Relaxed structures from a DFT study of the aqueous cleavage of the Si-N bond of Si(NH2)3-NHBH2 (a cluster model of SiBN) by water (helped by H3PO4); 3 further explicit waters

They can include metastable forms and fragments. Learned potentials proposed many of the starting structures.

The reactants' complex (1 B, 20 H, 4 N, 8 O, 1 P and 1 Si atoms, singlet), relaxed in B3LYP-D4 in a continuum of water:
35
pbc="F F F"
B -0.132 2.276 0.941
N -0.809 1.247 0.265
Si -1.421 1.248 -1.349
N -1.291 2.676 -2.239
N -2.969 0.535 -1.342
N -0.312 0.1 -2.237
O 2.854 0.415 2.482
O 1.43 -3.42 1.081
P 0.866 -2.036 0.48
O -0.202 -1.518 1.54
O 0.11 -2.282 -0.797
O 2.064 -1.128 0.411
O 2.304 0.812 -1.484
O 0.765 -0.679 3.826
O -2.658 -2.384 -0.93
H 0.049 3.338 0.396
H 0.263 2.09 2.067
H -0.896 0.363 0.778
H -2.002 3.4 -2.15
H -0.385 3.08 -2.474
H -3.568 0.713 -0.536
H -3.525 0.549 -2.198
H 0.676 0.447 -2.204
H -0.569 -0.04 -3.221
H 2.594 -0.119 1.687
H 2.606 1.326 2.262
H 0.757 -4.117 1.165
H 0.17 -1.239 2.439
H -0.258 -0.843 -1.782
H 3.058 0.589 -2.049
H 2.27 0.095 -0.8
H 1.585 -0.243 3.474
H 1.078 -1.393 4.403
H -1.679 -2.43 -0.836
H -2.823 -1.428 -1.073

The products' complex (1 B, 20 H, 4 N, 8 O, 1 P and 1 Si atoms, singlet), relaxed in B3LYP-D4 in a continuum of water:
35
pbc="F F F"
B 1.564 1.488 -3.231
N 2.205 0.968 -2.116
Si -0.732 -1.527 -0.7
N 0.6 -2.053 -2.006
N -2.028 -0.982 0.652
N 0.593 -1.195 0.521
O -1.323 -3.063 -0.793
O -0.489 2.994 1.922
P -0.243 2.379 0.558
O -1.493 1.736 -0.052
O 0.143 3.663 -0.385
O 0.961 1.434 0.521
O -0.334 1.254 3.949
O -0.517 -1.347 3.145
O -1.142 -0.271 -1.664
H 0.529 2.1 -3.088
H 2.036 1.328 -4.335
H 1.851 1.107 -1.163
H 1.156 -2.875 -1.745
H 1.253 -1.282 -2.203
H -1.992 0.052 0.729
H -2.988 -1.216 0.376
H 0.32 -1.416 1.502
H 1.489 -1.659 0.343
H -1.342 0.582 -1.161
H -2.085 -3.32 -0.253
H -1.871 -1.367 1.594
H 0.152 -2.279 -2.9
H 0.784 -0.13 0.53
H -0.427 -0.412 3.47
H -0.375 1.907 3.191
H -0.194 -1.91 3.864
H 0.506 1.437 4.394
H 0.336 3.398 -1.3
H 3.096 0.479 -2.167
